Relaxed surfaces of MgAu5Zn3Mn (P63mc)

Miller indices refer to the conventional cell with roughly a = 4.4 Å, c = 19.6 Å. A slab's termination, or an adsorbate's site, needn't be the most stable one. Unless it was free, the lattice is the bulk crystal's, which may come from another functional.

A (0001) slab (10 Au, 2 Mg, 2 Mn and 6 Zn atoms, net moment 8 μB), relaxed in RPBE with the first 13 atoms held:
20
Lattice="4.5261 0 0 -2.2631 3.9197 0 0 0 33.1706" pbc="T T F"
Mg 0 2.613 10.176
Au 2.263 1.307 11.559
Zn 0 0 12.493
Au 0 2.613 13.133
Mn 2.263 1.307 14.323
Au 0 0 15.36
Zn 0 2.613 15.987
Au 2.263 1.307 17.183
Zn 0 0 18.159
Au 0 2.613 18.8
Mg 2.263 1.307 20.199
Au 0 2.613 21.583
Zn 0 0 22.516
Au 0 2.613 7.428
Zn 0 0 7.662
Au 2.263 1.307 8.743
Au 2.263 1.307 23.038
Mn 0 2.613 24.406
Au 0 0 25.43
Zn 2.263 1.307 25.804

A (0001) slab (10 Au, 2 Mg, 2 Mn and 6 Zn atoms, net moment 8 μB), relaxed in RPBE with the first 16 atoms held:
20
Lattice="4.5261 0 0 -2.2631 3.9197 0 0 0 33.1706" pbc="T T F"
Zn 2.263 1.307 6.117
Au 0 0 6.491
Mn 0 2.613 7.515
Au 2.263 1.307 8.883
Zn 0 0 9.404
Au 0 2.613 10.338
Mg 2.263 1.307 11.721
Au 0 2.613 13.121
Zn 0 0 13.761
Au 2.263 1.307 14.737
Zn 0 2.613 15.933
Au 0 0 16.561
Mn 2.263 1.307 17.597
Au 0 2.613 18.787
Zn 0 0 19.428
Au 2.263 1.307 20.361
Mg 0 2.613 21.651
Au 2.263 1.307 23.156
Zn 0 0 24.212
Au 0 2.613 24.429

A (0001) slab with H added as an adsorbate (30 Au, 1 H, 6 Mg, 6 Mn and 18 Zn atoms, net moment 25 μB), relaxed in RPBE with the first 48 atoms held:
61
Lattice="0 7.8394 0 -6.7892 3.9197 0 0 0 33.1706" pbc="T T F"
Au -4.526 2.613 6.178
Au 0 2.613 6.178
Au -2.263 6.533 6.178
Zn 0 0 6.412
Zn -2.263 3.92 6.412
Zn -4.526 7.839 6.412
Au -2.263 1.307 7.493
Au -4.526 5.226 7.493
Au 0 5.226 7.493
Mg -4.526 2.613 8.926
Mg 0 2.613 8.926
Mg -2.263 6.533 8.926
Au -2.263 1.307 10.309
Au -4.526 5.226 10.309
Au 0 5.226 10.309
Zn 0 0 11.243
Zn -2.263 3.92 11.243
Zn -4.526 7.839 11.243
Au -4.526 2.613 11.883
Au 0 2.613 11.883
Au -2.263 6.533 11.883
Mn -2.263 1.307 13.073
Mn -4.526 5.226 13.073
Mn 0 5.226 13.073
Au 0 0 14.11
Au -2.263 3.92 14.11
Au -4.526 7.839 14.11
Zn -4.526 2.613 14.737
Zn 0 2.613 14.737
Zn -2.263 6.533 14.737
Au -2.263 1.307 15.933
Au -4.526 5.226 15.933
Au 0 5.226 15.933
Zn 0 0 16.909
Zn -2.263 3.92 16.909
Zn -4.526 7.839 16.909
Au -4.526 2.613 17.55
Au 0 2.613 17.55
Au -2.263 6.533 17.55
Mg -2.263 1.307 18.949
Mg -4.526 5.226 18.949
Mg 0 5.226 18.949
Au -4.526 2.613 20.333
Au 0 2.613 20.333
Au -2.263 6.533 20.333
Zn 0 0 21.266
Zn -2.263 3.92 21.266
Zn -4.526 7.839 21.266
Au -2.252 1.305 21.765
Au -4.532 5.226 21.789
Au -0.006 5.217 21.789
Mn -4.52 10.348 23.133
Mn -6.77 6.488 23.204
Mn -2.305 6.528 23.164
Au -2.288 3.846 24.082
Au -6.761 11.692 24.112
Au -4.459 7.755 24.405
Zn -4.502 5.114 24.524
Zn -0.063 5.215 24.499
Zn -2.243 9.076 24.506
H -6.186 7.385 24.839

A (0001) slab with CO added as an adsorbate (30 Au, 1 C, 6 Mg, 6 Mn, 1 O and 18 Zn atoms, net moment 23.6 μB), relaxed in RPBE with the first 48 atoms held:
62
Lattice="0 7.8394 0 -6.7892 3.9197 0 0 0 33.1706" pbc="T T F"
Au -4.526 2.613 6.178
Au 0 2.613 6.178
Au -2.263 6.533 6.178
Zn 0 0 6.412
Zn -2.263 3.92 6.412
Zn -4.526 7.839 6.412
Au -2.263 1.307 7.493
Au -4.526 5.226 7.493
Au 0 5.226 7.493
Mg -4.526 2.613 8.926
Mg 0 2.613 8.926
Mg -2.263 6.533 8.926
Au -2.263 1.307 10.309
Au -4.526 5.226 10.309
Au 0 5.226 10.309
Zn 0 0 11.243
Zn -2.263 3.92 11.243
Zn -4.526 7.839 11.243
Au -4.526 2.613 11.883
Au 0 2.613 11.883
Au -2.263 6.533 11.883
Mn -2.263 1.307 13.073
Mn -4.526 5.226 13.073
Mn 0 5.226 13.073
Au 0 0 14.11
Au -2.263 3.92 14.11
Au -4.526 7.839 14.11
Zn -4.526 2.613 14.737
Zn 0 2.613 14.737
Zn -2.263 6.533 14.737
Au -2.263 1.307 15.933
Au -4.526 5.226 15.933
Au 0 5.226 15.933
Zn 0 0 16.909
Zn -2.263 3.92 16.909
Zn -4.526 7.839 16.909
Au -4.526 2.613 17.55
Au 0 2.613 17.55
Au -2.263 6.533 17.55
Mg -2.263 1.307 18.949
Mg -4.526 5.226 18.949
Mg 0 5.226 18.949
Au -4.526 2.613 20.333
Au 0 2.613 20.333
Au -2.263 6.533 20.333
Zn 0 0 21.266
Zn -2.263 3.92 21.266
Zn -4.526 7.839 21.266
Au -2.227 1.326 21.77
Au -4.562 5.246 21.77
Au 0 5.186 21.765
Mn -2.26 6.517 23.112
Mn -4.53 10.437 23.112
Mn 0 2.586 23.724
Au -2.358 3.951 24.121
Au 0 7.706 24.14
Au -4.432 7.871 24.121
Zn -2.225 1.305 24.475
Zn -4.564 5.225 24.475
Zn 0 5.154 24.469
C 0 2.597 25.58
O 0 2.608 26.758

A (0001) slab (30 Au, 6 Mg, 6 Mn and 18 Zn atoms, net moment 25.4 μB), relaxed in RPBE with the first 48 atoms held:
60
Lattice="0 7.8394 0 -6.7892 3.9197 0 0 0 33.1706" pbc="T T F"
Au -4.526 2.613 6.178
Au 0 2.613 6.178
Au -2.263 6.533 6.178
Zn 0 0 6.412
Zn -2.263 3.92 6.412
Zn -4.526 7.839 6.412
Au -2.263 1.307 7.493
Au -4.526 5.226 7.493
Au 0 5.226 7.493
Mg -4.526 2.613 8.926
Mg 0 2.613 8.926
Mg -2.263 6.533 8.926
Au -2.263 1.307 10.309
Au -4.526 5.226 10.309
Au 0 5.226 10.309
Zn 0 0 11.243
Zn -2.263 3.92 11.243
Zn -4.526 7.839 11.243
Au -4.526 2.613 11.883
Au 0 2.613 11.883
Au -2.263 6.533 11.883
Mn -2.263 1.307 13.073
Mn -4.526 5.226 13.073
Mn 0 5.226 13.073
Au 0 0 14.11
Au -2.263 3.92 14.11
Au -4.526 7.839 14.11
Zn -4.526 2.613 14.737
Zn 0 2.613 14.737
Zn -2.263 6.533 14.737
Au -2.263 1.307 15.933
Au -4.526 5.226 15.933
Au 0 5.226 15.933
Zn 0 0 16.909
Zn -2.263 3.92 16.909
Zn -4.526 7.839 16.909
Au -4.526 2.613 17.55
Au 0 2.613 17.55
Au -2.263 6.533 17.55
Mg -2.263 1.307 18.949
Mg -4.526 5.226 18.949
Mg 0 5.226 18.949
Au -4.526 2.613 20.333
Au 0 2.613 20.333
Au -2.263 6.533 20.333
Zn 0 0 21.266
Zn -2.263 3.92 21.266
Zn -4.526 7.839 21.266
Au -2.263 1.306 21.781
Au -4.526 5.226 21.781
Au 0 5.226 21.783
Mn -2.264 6.524 23.147
Mn -4.525 10.444 23.147
Mn 0 2.608 23.152
Au -2.264 3.909 24.183
Au -4.525 7.829 24.183
Au 0 7.829 24.178
Zn -4.528 5.215 24.531
Zn 0 5.215 24.533
Zn -2.262 9.134 24.531
